Relaxed structures: P63/mmc MnBi(10-10) on Pm-3m LaPd3(110)

1 cell of MnBi(10-10) on 1 of LaPd3(110), with [1-210] along [001]; the film is strained by −1.4% and −2.2% in the plane and +2.0% along its normal. The learned potential PET-MAD placed the film on the substrate, for up to three pairs of terminations. DFT then relaxed up to 6 Å on each side of the interface, with the rest of the substrate held and the rest of the film rigid, and the same atoms of each slab alone.

The interface (8 Bi, 4 La, 8 Mn and 12 Pd atoms), relaxed in r2SCAN+rVV10:
32
Lattice="4.1837 0 0 0 5.9167 0 0 0 40.32" pbc="T T F"
La 0.005 0.014 7.382
Pd 0.001 2.962 7.606
Pd 2.094 1.433 8.809
Pd 2.096 4.492 8.81
Pd 0.004 0.005 10.289
La 4.181 2.961 10.404
Pd 2.092 1.474 11.841
Pd 2.09 4.446 11.837
La 0 0 13.308
Pd 0 2.959 13.338
Pd 2.093 1.491 14.787
Pd 2.092 4.424 14.785
Pd 0.001 0 16.226
La 0.001 2.957 16.375
Pd 2.093 1.424 17.678
Pd 2.093 4.497 17.671
Bi 0 5.906 19.099
Mn 2.092 1.49 20.318
Mn 2.092 4.394 20.311
Bi 0 2.944 21.614
Bi 2.092 5.899 22.807
Mn 0 1.457 24.101
Mn 0 4.426 24.104
Bi 2.092 2.941 25.359
Bi 0 5.9 26.619
Mn 2.092 1.462 27.879
Mn 2.092 4.42 27.879
Bi 0 2.941 29.139
Bi 2.092 5.9 30.399
Mn 0 1.462 31.659
Mn 0 4.42 31.659
Bi 2.092 2.941 32.919

The strained slab of P63/mmc MnBi(10-10) alone (8 Bi and 8 Mn atoms), relaxed in r2SCAN+rVV10:
16
Lattice="4.1837 0 0 0 5.9167 0 0 0 26.88" pbc="T T F"
Bi 0.003 5.901 6.499
Mn 2.095 1.403 7.82
Mn 2.095 4.482 7.821
Bi 0.003 2.942 9.004
Bi 2.093 5.901 10.322
Mn 0.001 1.468 11.55
Mn 0.001 4.417 11.55
Bi 2.092 2.942 12.81
Bi 0 5.901 14.07
Mn 2.092 1.463 15.33
Mn 2.092 4.421 15.33
Bi 0 2.942 16.59
Bi 2.092 5.901 17.85
Mn 0 1.463 19.11
Mn 0 4.421 19.11
Bi 2.092 2.942 20.37

The interface (8 Bi, 4 La, 8 Mn and 12 Pd atoms), relaxed in r2SCAN+rVV10:
32
Lattice="4.1837 0 0 0 5.9167 0 0 0 40.32" pbc="T T F"
Pd 2.09 0.977 7.27
La 0.005 2.943 8.185
Pd 4.183 5.822 8.543
Pd 2.093 4.38 9.801
Pd 2.094 1.546 9.905
Pd 0.002 2.982 11.263
La 0.001 5.916 11.349
Pd 2.092 1.479 12.794
Pd 2.092 4.438 12.794
La 0 2.961 14.216
Pd 0 5.914 14.28
Pd 2.092 1.499 15.73
Pd 2.092 4.415 15.759
La 0 5.896 17.114
Pd 0 3.028 17.333
Pd 2.092 4.597 18.898
Bi 2.092 1.767 18.972
Mn 0 3.248 20.289
Mn 0 0.175 20.453
Bi 2.092 4.645 21.808
Bi 0 1.74 22.872
Mn 2.092 0.268 24.238
Mn 2.092 3.171 24.257
Bi 0 4.684 25.487
Bi 2.092 1.725 26.747
Mn 0 0.246 28.007
Mn 0 3.204 28.007
Bi 2.092 4.684 29.267
Bi 0 1.725 30.527
Mn 2.092 0.246 31.787
Mn 2.092 3.204 31.787
Bi 0 4.684 33.047

The interface (8 Bi, 4 La, 8 Mn and 12 Pd atoms), relaxed in r2SCAN+rVV10:
32
Lattice="4.1837 0 0 0 5.9167 0 0 0 40.32" pbc="T T F"
Pd 2.095 1.39 7.262
Pd 2.094 4.548 7.264
La 0.001 2.969 8.315
Pd 0.004 0.011 8.506
Pd 2.094 1.533 10.019
Pd 2.094 4.392 10.019
La 0 0.003 11.378
Pd 0.002 2.963 11.431
Pd 2.092 1.46 12.929
Pd 2.092 4.459 12.925
La 0 2.959 14.304
Pd 0 0.002 14.459
Pd 2.092 1.467 15.897
Pd 2.092 4.457 15.883
Pd 4.181 2.978 17.29
La 0.002 5.91 17.397
Bi 2.088 2.831 19.091
Mn 4.179 4.361 20.435
Mn 4.178 1.332 20.477
Bi 2.086 5.796 21.711
Bi 4.173 2.859 22.929
Mn 2.081 1.374 24.201
Mn 2.081 4.328 24.213
Bi 4.173 5.812 25.467
Bi 2.081 2.854 26.727
Mn 4.173 1.374 27.987
Mn 4.173 4.333 27.987
Bi 2.081 5.812 29.247
Bi 4.173 2.854 30.507
Mn 2.081 1.374 31.767
Mn 2.081 4.333 31.767
Bi 4.173 5.812 33.027
